Relaxed surfaces of Ru2IrO6 (P321)

Miller indices refer to the conventional cell with roughly a = 8.8 Å, c = 4.3 Å. A slab's termination, or an adsorbate's site, needn't be the most stable one. Unless it was free, the lattice is the bulk crystal's, which may come from another functional.

A (11-21) slab (9 Ir, 54 O and 18 Ru atoms, net moment 3.8 μB), relaxed in r2SCAN with the first 40 atoms held:
81
Lattice="9.6885 0 0 -1.9624 9.4877 0 0 0 23.4925" pbc="T T F"
O -0.142 9.053 6.025
O 1.504 4.353 6.393
O 7.23 7.58 6.36
O 5.588 1.227 6.501
Ir 7.741 9.362 6.636
O 0.296 1.863 6.832
O 6.126 5.21 6.81
O 2.473 8.238 6.933
Ru 2.054 2.705 7.096
O 3.935 3.474 7.23
Ru 7.775 6.019 7.201
Ru 4.165 9.029 7.238
O 7.912 0.507 7.266
O 0.055 6.701 7.402
Ru 4.442 5.348 7.605
Ru 0.789 8.609 7.607
O 3.082 1.084 7.754
Ru 8.279 2.4 7.78
O 8.731 4.327 7.755
O 4.889 7.314 7.924
Ir 4.815 1.949 8.123
Ir 0.88 5.079 8.125
O -1.108 9.12 8.366
O 6.522 2.922 8.453
O 2.687 5.855 8.468
O 1.67 3.365 8.829
O 5.705 0.348 8.915
O 7.554 6.597 9.019
O 5.256 5.205 9.345
O 9.073 1.956 9.444
O 1.53 8.291 9.472
Ir 5.764 7.078 9.687
O 4.297 2.749 9.882
O 0.561 5.787 10.001
O 6.153 8.987 9.982
Ru 0.221 0.271 10.084
O 2.005 1.148 10.345
Ru 6.026 3.653 10.253
Ru 2.357 6.641 10.253
O 4.032 7.631 10.448
O 7.864 4.403 10.528
Ru 2.478 3.035 10.61
Ru 6.38 0.093 10.766
Ru -1.195 6.246 10.788
O -0.812 8.178 10.927
O 6.821 2 11.041
O 2.973 4.958 11.014
Ir 8.655 2.732 11.227
Ir 0.916 9.084 11.225
O 6.654 6.737 11.437
O 4.605 0.541 11.474
O 0.787 3.469 11.532
O 9.357 1 11.879
O 1.766 7.456 11.97
O 5.57 4.244 12.069
O 3.303 2.85 12.399
O -0.378 5.893 12.514
O 5.115 9.048 12.496
Ir 3.789 4.726 12.809
O 2.292 0.356 13.006
O 8.324 3.412 13.035
O 4.176 6.615 13.121
Ru 4.11 1.256 13.174
Ru 6 7.374 13.223
Ru 0.426 4.171 13.432
Ru 0.467 0.776 13.627
O 7.776 8.297 13.565
O 5.877 2.007 13.702
Ru 6.483 3.898 13.72
O 2.107 5.259 13.655
Ru 2.381 7.283 13.768
O 6.941 5.816 13.982
O 1.013 2.535 14.071
O 2.925 9.158 14.114
Ir -0.932 6.668 14.214
Ir 6.836 0.334 14.271
O 4.744 4.247 14.408
O 8.517 1.105 14.52
O 0.735 7.527 14.555
O 5.378 8.08 14.89
O -0.294 4.978 14.953

A (11-21) slab with H added as an adsorbate (1 H, 9 Ir, 54 O and 18 Ru atoms, net moment 2 μB), relaxed in r2SCAN with the first 42 atoms held:
82
Lattice="9.6885 0 0 -1.9624 9.4877 0 0 0 23.4925" pbc="T T F"
O -0.244 5.002 6.048
O 5.425 8.1 6.116
O 0.778 7.551 6.445
O 8.582 1.112 6.471
O 4.785 4.274 6.6
Ir 6.89 0.355 6.728
Ir -0.884 6.691 6.792
O 1.068 2.56 6.934
O 2.971 9.195 6.855
O 6.988 5.837 7.027
Ru 2.427 7.315 7.231
O 5.947 2.035 7.278
Ru 6.535 3.92 7.264
Ru 0.533 0.792 7.365
O 2.152 5.288 7.369
O 7.827 8.313 7.454
Ru 0.47 4.195 7.574
Ru 4.151 1.305 7.781
Ru 6.04 7.394 7.789
O 8.37 3.417 7.95
O 4.221 6.635 7.891
O 2.366 0.386 8.017
Ir 3.838 4.746 8.209
O -0.358 5.911 8.497
O 5.139 9.066 8.506
O 3.336 2.872 8.599
O 5.633 4.238 8.915
O 1.821 7.476 9.019
O 9.437 1.006 9.104
O 4.602 0.552 9.475
O 0.792 3.501 9.472
O 6.656 6.744 9.581
Ir 8.674 2.72 9.756
Ir 0.932 9.077 9.797
O 6.841 1.988 9.978
O 3.009 4.944 10.018
O -0.815 8.185 10.128
Ru 6.363 0.093 10.232
Ru -1.198 6.249 10.232
Ru 2.479 3.044 10.395
O 7.845 4.393 10.439
O 4.032 7.631 10.544
O 2.022 1.14 10.667
Ru 6.028 3.631 10.756
Ru 2.351 6.638 10.785
Ru 0.245 0.277 10.951
O 6.17 9.01 11.047
O 4.269 2.757 11.127
O 0.56 5.791 11.145
Ir 5.775 7.109 11.301
O 1.529 8.305 11.54
O 9.103 1.982 11.56
O 5.252 5.242 11.605
O 7.565 6.624 11.982
O 5.715 0.438 12.083
O 1.605 3.386 12.058
O 6.548 2.977 12.555
O 2.711 5.877 12.567
O -1.087 9.129 12.662
Ir 4.813 2.036 12.868
Ir 0.93 5.049 12.983
O 4.949 7.389 13.061
Ru 8.298 2.444 13.218
O 3.054 1.219 13.34
O 8.758 4.348 13.304
Ru 4.478 5.403 13.378
Ru 0.79 8.666 13.409
O 3.924 3.577 13.731
O 0.11 6.708 13.654
Ru 4.217 9.025 13.725
O 7.896 0.556 13.754
Ru 2.01 2.86 13.847
Ru 7.805 6.067 13.803
O 0.294 1.926 14.127
O 2.499 8.357 14.06
O 6.156 5.257 14.174
Ir -1.933 9.42 14.394
O 5.527 1.333 14.637
O 7.248 7.625 14.651
O 1.505 4.409 14.778
O -0.134 9.089 14.999
H 4.779 1.149 15.221

A (11-21) slab with H added as an adsorbate (1 H, 9 Ir, 54 O and 18 Ru atoms, net moment 4.5 μB), relaxed in r2SCAN with the first 40 atoms held:
82
Lattice="9.6885 0 0 -1.9624 9.4877 0 0 0 23.4925" pbc="T T F"
O -0.142 9.053 6.025
O 1.504 4.353 6.393
O 7.23 7.58 6.36
O 5.588 1.227 6.501
Ir 7.741 9.362 6.636
O 0.296 1.863 6.832
O 6.126 5.21 6.81
O 2.473 8.238 6.933
Ru 2.054 2.705 7.096
O 3.935 3.474 7.23
Ru 7.775 6.019 7.201
Ru 4.165 9.029 7.238
O 7.912 0.507 7.266
O 0.055 6.701 7.402
Ru 4.442 5.348 7.605
Ru 0.789 8.609 7.607
O 3.082 1.084 7.754
Ru 8.279 2.4 7.78
O 8.731 4.327 7.755
O 4.889 7.314 7.924
Ir 4.815 1.949 8.123
Ir 0.88 5.079 8.125
O -1.108 9.12 8.366
O 6.522 2.922 8.453
O 2.687 5.855 8.468
O 1.67 3.365 8.829
O 5.705 0.348 8.915
O 7.554 6.597 9.019
O 5.256 5.205 9.345
O 9.073 1.956 9.444
O 1.53 8.291 9.472
Ir 5.764 7.078 9.687
O 4.297 2.749 9.882
O 0.561 5.787 10.001
O 6.153 8.987 9.982
Ru 0.221 0.271 10.084
O 2.005 1.148 10.345
Ru 6.026 3.653 10.253
Ru 2.357 6.641 10.253
O 4.032 7.631 10.448
O 7.858 4.407 10.527
Ru 2.476 3.033 10.609
Ru 6.381 0.092 10.767
Ru -1.197 6.251 10.786
O -0.806 8.181 10.928
O 6.819 1.998 11.04
O 2.993 4.951 11.019
Ir 8.651 2.732 11.219
Ir 0.92 9.091 11.227
O 6.655 6.743 11.438
O 4.61 0.547 11.461
O 0.783 3.475 11.528
O 9.358 1.003 11.876
O 1.769 7.458 11.961
O 5.566 4.248 12.072
O 3.301 2.845 12.391
O -0.397 5.89 12.516
O 5.117 9.054 12.505
Ir 3.791 4.712 12.794
O 2.287 0.355 13.011
O 8.3 3.402 13.022
Ru 4.106 1.253 13.165
O 4.18 6.61 13.157
Ru 6.003 7.387 13.223
Ru 0.43 4.191 13.418
Ru 0.464 0.79 13.625
O 2.095 5.246 13.643
O 7.773 8.312 13.556
O 5.863 2.034 13.706
Ru 6.549 3.898 13.695
Ru 2.383 7.286 13.761
O 6.934 5.811 13.996
O 1.002 2.552 14.064
O 2.925 9.167 14.102
Ir -0.932 6.689 14.215
Ir 6.832 0.353 14.28
O 8.512 1.124 14.522
O 4.687 4.261 14.576
O 0.739 7.538 14.554
O -0.301 4.991 14.947
O 5.374 8.091 14.894
H 4.73 5.058 15.123

A (11-21) slab (9 Ir, 54 O and 18 Ru atoms, net moment 2.7 μB), relaxed in r2SCAN with the first 42 atoms held:
81
Lattice="9.6885 0 0 -1.9624 9.4877 0 0 0 23.4925" pbc="T T F"
O -0.244 5.002 6.048
O 5.425 8.1 6.116
O 0.778 7.551 6.445
O 8.582 1.112 6.471
O 4.785 4.274 6.6
Ir 6.89 0.355 6.728
Ir -0.884 6.691 6.792
O 1.068 2.56 6.934
O 2.971 9.195 6.855
O 6.988 5.837 7.027
Ru 2.427 7.315 7.231
O 5.947 2.035 7.278
Ru 6.535 3.92 7.264
Ru 0.533 0.792 7.365
O 2.152 5.288 7.369
O 7.827 8.313 7.454
Ru 0.47 4.195 7.574
Ru 4.151 1.305 7.781
Ru 6.04 7.394 7.789
O 8.37 3.417 7.95
O 4.221 6.635 7.891
O 2.366 0.386 8.017
Ir 3.838 4.746 8.209
O -0.358 5.911 8.497
O 5.139 9.066 8.506
O 3.336 2.872 8.599
O 5.633 4.238 8.915
O 1.821 7.476 9.019
O 9.437 1.006 9.104
O 4.602 0.552 9.475
O 0.792 3.501 9.472
O 6.656 6.744 9.581
Ir 8.674 2.72 9.756
Ir 0.932 9.077 9.797
O 6.841 1.988 9.978
O 3.009 4.944 10.018
O -0.815 8.185 10.128
Ru 6.363 0.093 10.232
Ru -1.198 6.249 10.232
Ru 2.479 3.044 10.395
O 7.845 4.393 10.439
O 4.032 7.631 10.544
O 2.021 1.139 10.664
Ru 6.021 3.631 10.76
Ru 2.353 6.637 10.788
Ru 0.244 0.278 10.947
O 6.17 9.012 11.048
O 4.25 2.765 11.148
O 0.56 5.788 11.147
Ir 5.773 7.115 11.316
O 1.533 8.304 11.539
O 9.105 1.984 11.559
O 5.26 5.243 11.61
O 5.71 0.425 12.048
O 7.568 6.627 11.984
O 1.605 3.377 12.062
O 6.544 2.959 12.55
O 2.71 5.863 12.564
O -1.084 9.127 12.653
Ir 4.818 2.017 12.897
Ir 0.93 5.041 12.983
O 4.908 7.39 13.079
Ru 8.298 2.437 13.218
O 3.052 1.209 13.32
O 8.756 4.344 13.302
Ru 4.478 5.409 13.375
Ru 0.795 8.661 13.416
O 7.928 0.551 13.73
O 3.938 3.567 13.747
O 0.107 6.698 13.657
Ru 4.175 9.115 13.736
Ru 7.807 6.062 13.801
Ru 2.02 2.851 13.852
O 0.298 1.921 14.123
O 2.489 8.337 14.063
O 6.163 5.254 14.167
Ir -1.927 9.414 14.379
O 5.602 1.314 14.513
O 7.244 7.625 14.635
O 1.508 4.399 14.774
O -0.137 9.075 15

A (11-21) slab with O added as an adsorbate (9 Ir, 55 O and 18 Ru atoms, net moment 3.1 μB), relaxed in r2SCAN with the first 40 atoms held:
82
Lattice="9.6885 0 0 -1.9624 9.4877 0 0 0 23.4925" pbc="T T F"
O -0.142 9.053 6.025
O 1.504 4.353 6.393
O 7.23 7.58 6.36
O 5.588 1.227 6.501
Ir 7.741 9.362 6.636
O 0.296 1.863 6.832
O 6.126 5.21 6.81
O 2.473 8.238 6.933
Ru 2.054 2.705 7.096
O 3.935 3.474 7.23
Ru 7.775 6.019 7.201
Ru 4.165 9.029 7.238
O 7.912 0.507 7.266
O 0.055 6.701 7.402
Ru 4.442 5.348 7.605
Ru 0.789 8.609 7.607
O 3.082 1.084 7.754
Ru 8.279 2.4 7.78
O 8.731 4.327 7.755
O 4.889 7.314 7.924
Ir 4.815 1.949 8.123
Ir 0.88 5.079 8.125
O -1.108 9.12 8.366
O 6.522 2.922 8.453
O 2.687 5.855 8.468
O 1.67 3.365 8.829
O 5.705 0.348 8.915
O 7.554 6.597 9.019
O 5.256 5.205 9.345
O 9.073 1.956 9.444
O 1.53 8.291 9.472
Ir 5.764 7.078 9.687
O 4.297 2.749 9.882
O 0.561 5.787 10.001
O 6.153 8.987 9.982
Ru 0.221 0.271 10.084
O 2.005 1.148 10.345
Ru 6.026 3.653 10.253
Ru 2.357 6.641 10.253
O 4.032 7.631 10.448
O 7.864 4.399 10.524
Ru 2.479 3.038 10.611
Ru 6.383 0.093 10.762
Ru -1.193 6.242 10.789
O -0.814 8.177 10.93
O 6.827 1.996 11.026
O 2.993 4.957 11.01
Ir 8.654 2.735 11.232
Ir 0.913 9.081 11.221
O 6.662 6.739 11.429
O 4.605 0.531 11.466
O 0.79 3.468 11.529
O 9.365 1.002 11.878
O 1.769 7.451 11.966
O 5.625 4.234 12.052
O 3.323 2.846 12.391
O -0.367 5.895 12.516
O 5.132 9.046 12.506
Ir 3.854 4.707 12.785
O 2.3 0.357 12.999
O 8.353 3.406 13.053
O 4.222 6.6 13.087
Ru 4.114 1.247 13.158
Ru 6.023 7.37 13.217
Ru 0.444 4.172 13.431
Ru 0.475 0.778 13.626
O 2.153 5.267 13.629
O 7.788 8.296 13.562
O 5.871 1.98 13.667
Ru 2.412 7.263 13.751
Ru 6.516 3.871 13.953
O 6.961 5.85 14.004
O 1.028 2.534 14.068
O 2.942 9.146 14.098
Ir -0.899 6.678 14.215
Ir 6.843 0.334 14.271
O 4.745 4.278 14.435
O 8.53 1.079 14.51
O 0.765 7.55 14.533
O -0.2 5.021 14.949
O 5.371 8.078 14.879
O 7.125 3.514 15.52

A (11-21) slab with O added as an adsorbate (9 Ir, 55 O and 18 Ru atoms, net moment 3.5 μB), relaxed in r2SCAN with the first 40 atoms held:
82
Lattice="9.6885 0 0 -1.9624 9.4877 0 0 0 23.4925" pbc="T T F"
O -0.142 9.053 6.025
O 1.504 4.353 6.393
O 7.23 7.58 6.36
O 5.588 1.227 6.501
Ir 7.741 9.362 6.636
O 0.296 1.863 6.832
O 6.126 5.21 6.81
O 2.473 8.238 6.933
Ru 2.054 2.705 7.096
O 3.935 3.474 7.23
Ru 7.775 6.019 7.201
Ru 4.165 9.029 7.238
O 7.912 0.507 7.266
O 0.055 6.701 7.402
Ru 4.442 5.348 7.605
Ru 0.789 8.609 7.607
O 3.082 1.084 7.754
Ru 8.279 2.4 7.78
O 8.731 4.327 7.755
O 4.889 7.314 7.924
Ir 4.815 1.949 8.123
Ir 0.88 5.079 8.125
O -1.108 9.12 8.366
O 6.522 2.922 8.453
O 2.687 5.855 8.468
O 1.67 3.365 8.829
O 5.705 0.348 8.915
O 7.554 6.597 9.019
O 5.256 5.205 9.345
O 9.073 1.956 9.444
O 1.53 8.291 9.472
Ir 5.764 7.078 9.687
O 4.297 2.749 9.882
O 0.561 5.787 10.001
O 6.153 8.987 9.982
Ru 0.221 0.271 10.084
O 2.005 1.148 10.345
Ru 6.026 3.653 10.253
Ru 2.357 6.641 10.253
O 4.032 7.631 10.448
O 7.868 4.404 10.525
Ru 2.495 3.031 10.622
Ru 6.334 0.089 10.775
Ru -1.195 6.25 10.784
O -0.824 8.174 10.909
O 6.806 2.003 11.042
O 2.987 4.958 11.012
Ir 8.655 2.731 11.226
Ir 0.922 9.093 11.208
O 6.66 6.74 11.432
O 0.788 3.479 11.515
O 4.587 0.547 11.584
O 9.373 1.006 11.882
O 1.759 7.461 11.957
O 5.597 4.259 12.07
O 3.314 2.86 12.449
O -0.366 5.908 12.508
O 5.151 9.078 12.475
Ir 3.82 4.739 12.801
O 2.336 0.376 12.954
O 8.336 3.435 13.023
O 4.2 6.643 13.092
Ru 6.027 7.404 13.216
Ru 0.442 4.202 13.411
Ru 4.032 1.343 13.481
Ru 0.503 0.797 13.615
O 2.132 5.286 13.641
O 7.813 8.323 13.552
Ru 6.517 3.928 13.726
Ru 2.419 7.303 13.742
O 5.937 2.063 13.802
O 0.99 2.559 14.021
O 6.984 5.859 13.969
O 3.004 9.14 14.107
Ir -0.892 6.697 14.208
Ir 6.876 0.347 14.254
O 4.809 4.372 14.401
O 8.55 1.121 14.521
O 0.774 7.558 14.529
O -0.268 5.008 14.942
O 5.422 8.094 14.888
O 3.426 1.711 15.021

A (11-21) slab with CH3 added as an adsorbate (1 C, 3 H, 9 Ir, 54 O and 18 Ru atoms, net moment 2 μB), relaxed in r2SCAN with the first 42 atoms held:
85
Lattice="9.6885 0 0 -1.9624 9.4877 0 0 0 23.4925" pbc="T T F"
O -0.244 5.002 6.048
O 5.425 8.1 6.116
O 0.778 7.551 6.445
O 8.582 1.112 6.471
O 4.785 4.274 6.6
Ir 6.89 0.355 6.728
Ir -0.884 6.691 6.792
O 1.068 2.56 6.934
O 2.971 9.195 6.855
O 6.988 5.837 7.027
Ru 2.427 7.315 7.231
O 5.947 2.035 7.278
Ru 6.535 3.92 7.264
Ru 0.533 0.792 7.365
O 2.152 5.288 7.369
O 7.827 8.313 7.454
Ru 0.47 4.195 7.574
Ru 4.151 1.305 7.781
Ru 6.04 7.394 7.789
O 8.37 3.417 7.95
O 4.221 6.635 7.891
O 2.366 0.386 8.017
Ir 3.838 4.746 8.209
O -0.358 5.911 8.497
O 5.139 9.066 8.506
O 3.336 2.872 8.599
O 5.633 4.238 8.915
O 1.821 7.476 9.019
O 9.437 1.006 9.104
O 4.602 0.552 9.475
O 0.792 3.501 9.472
O 6.656 6.744 9.581
Ir 8.674 2.72 9.756
Ir 0.932 9.077 9.797
O 6.841 1.988 9.978
O 3.009 4.944 10.018
O -0.815 8.185 10.128
Ru 6.363 0.093 10.232
Ru -1.198 6.249 10.232
Ru 2.479 3.044 10.395
O 7.845 4.393 10.439
O 4.032 7.631 10.544
O 2.02 1.139 10.664
Ru 6.024 3.627 10.762
Ru 2.352 6.638 10.783
Ru 0.246 0.276 10.951
O 6.172 9.008 11.046
O 4.261 2.751 11.118
O 0.562 5.792 11.145
Ir 5.777 7.109 11.3
O 1.536 8.307 11.536
O 9.106 1.98 11.558
O 5.254 5.241 11.605
O 7.567 6.624 11.983
O 5.731 0.451 12.088
O 1.606 3.389 12.059
O 6.563 2.989 12.565
O 2.715 5.887 12.568
O -1.074 9.129 12.658
Ir 4.824 2.054 12.861
Ir 0.936 5.055 12.986
O 4.958 7.398 13.065
Ru 8.311 2.443 13.22
O 3.07 1.224 13.319
O 8.766 4.349 13.311
Ru 4.484 5.416 13.378
Ru 0.808 8.677 13.401
O 7.927 0.546 13.747
O 3.929 3.592 13.728
O 0.122 6.715 13.654
Ru 4.236 9.039 13.732
Ru 2.022 2.864 13.846
Ru 7.813 6.069 13.804
O 0.31 1.926 14.126
O 2.516 8.381 14.059
O 6.159 5.264 14.18
Ir -1.91 9.418 14.395
O 5.607 1.368 14.593
O 7.27 7.625 14.663
O 1.514 4.412 14.779
O -0.11 9.1 15.001
H 3.963 0.808 15.758
C 4.874 1.409 15.81
H 4.624 2.449 16.033
H 5.518 1.021 16.603

A (11-21) slab with CH3 added as an adsorbate (1 C, 3 H, 9 Ir, 54 O and 18 Ru atoms, net moment 4.7 μB), relaxed in r2SCAN with the first 40 atoms held:
85
Lattice="9.6885 0 0 -1.9624 9.4877 0 0 0 23.4925" pbc="T T F"
O -0.142 9.053 6.025
O 1.504 4.353 6.393
O 7.23 7.58 6.36
O 5.588 1.227 6.501
Ir 7.741 9.362 6.636
O 0.296 1.863 6.832
O 6.126 5.21 6.81
O 2.473 8.238 6.933
Ru 2.054 2.705 7.096
O 3.935 3.474 7.23
Ru 7.775 6.019 7.201
Ru 4.165 9.029 7.238
O 7.912 0.507 7.266
O 0.055 6.701 7.402
Ru 4.442 5.348 7.605
Ru 0.789 8.609 7.607
O 3.082 1.084 7.754
Ru 8.279 2.4 7.78
O 8.731 4.327 7.755
O 4.889 7.314 7.924
Ir 4.815 1.949 8.123
Ir 0.88 5.079 8.125
O -1.108 9.12 8.366
O 6.522 2.922 8.453
O 2.687 5.855 8.468
O 1.67 3.365 8.829
O 5.705 0.348 8.915
O 7.554 6.597 9.019
O 5.256 5.205 9.345
O 9.073 1.956 9.444
O 1.53 8.291 9.472
Ir 5.764 7.078 9.687
O 4.297 2.749 9.882
O 0.561 5.787 10.001
O 6.153 8.987 9.982
Ru 0.221 0.271 10.084
O 2.005 1.148 10.345
Ru 6.026 3.653 10.253
Ru 2.357 6.641 10.253
O 4.032 7.631 10.448
O 7.857 4.407 10.527
Ru 2.477 3.033 10.609
Ru 6.381 0.09 10.765
Ru -1.196 6.251 10.786
O -0.807 8.18 10.929
O 6.82 1.997 11.038
O 2.995 4.957 11.019
Ir 8.65 2.733 11.22
Ir 0.92 9.089 11.226
O 6.655 6.739 11.437
O 4.61 0.544 11.459
O 0.783 3.476 11.528
O 9.358 1.004 11.875
O 1.768 7.458 11.961
O 5.561 4.242 12.076
O 3.301 2.841 12.392
O -0.398 5.887 12.514
O 5.119 9.045 12.499
Ir 3.786 4.707 12.799
O 2.294 0.354 13.012
O 8.298 3.402 13.025
Ru 4.115 1.249 13.162
O 4.183 6.604 13.157
Ru 6.004 7.378 13.22
Ru 0.425 4.189 13.418
Ru 0.471 0.789 13.622
O 2.086 5.238 13.648
O 7.777 8.313 13.552
O 5.885 2.011 13.687
Ru 6.544 3.886 13.702
Ru 2.382 7.281 13.76
O 6.925 5.799 13.995
O 1.009 2.552 14.065
O 2.932 9.162 14.097
Ir -0.938 6.686 14.212
Ir 6.845 0.341 14.276
O 8.522 1.119 14.525
O 4.668 4.16 14.546
O 0.738 7.526 14.556
O -0.308 4.984 14.95
O 5.389 8.087 14.901
H 4.796 5.923 15.67
C 4.471 4.883 15.755
H 3.411 4.841 16.014
H 5.048 4.389 16.54

A (11-21) slab with CH3 added as an adsorbate (1 C, 3 H, 9 Ir, 54 O and 18 Ru atoms, net moment 3.3 μB), relaxed in r2SCAN with the first 40 atoms held:
85
Lattice="9.6885 0 0 -1.9624 9.4877 0 0 0 23.4925" pbc="T T F"
O -0.142 9.053 6.025
O 1.504 4.353 6.393
O 7.23 7.58 6.36
O 5.588 1.227 6.501
Ir 7.741 9.362 6.636
O 0.296 1.863 6.832
O 6.126 5.21 6.81
O 2.473 8.238 6.933
Ru 2.054 2.705 7.096
O 3.935 3.474 7.23
Ru 7.775 6.019 7.201
Ru 4.165 9.029 7.238
O 7.912 0.507 7.266
O 0.055 6.701 7.402
Ru 4.442 5.348 7.605
Ru 0.789 8.609 7.607
O 3.082 1.084 7.754
Ru 8.279 2.4 7.78
O 8.731 4.327 7.755
O 4.889 7.314 7.924
Ir 4.815 1.949 8.123
Ir 0.88 5.079 8.125
O -1.108 9.12 8.366
O 6.522 2.922 8.453
O 2.687 5.855 8.468
O 1.67 3.365 8.829
O 5.705 0.348 8.915
O 7.554 6.597 9.019
O 5.256 5.205 9.345
O 9.073 1.956 9.444
O 1.53 8.291 9.472
Ir 5.764 7.078 9.687
O 4.297 2.749 9.882
O 0.561 5.787 10.001
O 6.153 8.987 9.982
Ru 0.221 0.271 10.084
O 2.005 1.148 10.345
Ru 6.026 3.653 10.253
Ru 2.357 6.641 10.253
O 4.032 7.631 10.448
O 7.862 4.404 10.528
Ru 2.478 3.033 10.614
Ru 6.399 0.073 10.774
Ru -1.201 6.247 10.795
O -0.813 8.184 10.934
O 6.823 1.991 11.042
O 2.975 4.959 11.02
Ir 8.653 2.731 11.226
Ir 0.92 9.091 11.23
O 6.648 6.746 11.442
O 4.622 0.535 11.476
O 0.785 3.472 11.533
O 9.361 1.003 11.88
O 1.771 7.465 11.97
O 5.566 4.235 12.072
O 3.311 2.85 12.399
O -0.387 5.902 12.519
O 5.157 9.044 12.455
Ir 3.785 4.733 12.817
O 2.289 0.36 13.014
O 8.314 3.419 13.03
O 4.16 6.636 13.132
Ru 4.131 1.252 13.177
Ru 5.954 7.447 13.22
Ru 0.418 4.172 13.431
Ru 0.451 0.777 13.634
O 7.74 8.297 13.574
O 5.885 1.99 13.738
Ru 6.47 3.894 13.724
O 2.1 5.264 13.651
Ru 2.36 7.288 13.781
O 6.902 5.838 13.979
O 0.997 2.54 14.074
O 2.919 9.166 14.134
Ir -0.97 6.661 14.214
O 4.735 4.248 14.415
Ir 6.812 0.316 14.453
O 8.527 1.074 14.55
O 0.708 7.515 14.549
O -0.323 4.976 14.946
O 5.355 8.051 14.972
C 6.398 0.892 16.376
H 5.387 1.3 16.42
H 7.118 1.646 16.696
H 6.472 0.017 17.022
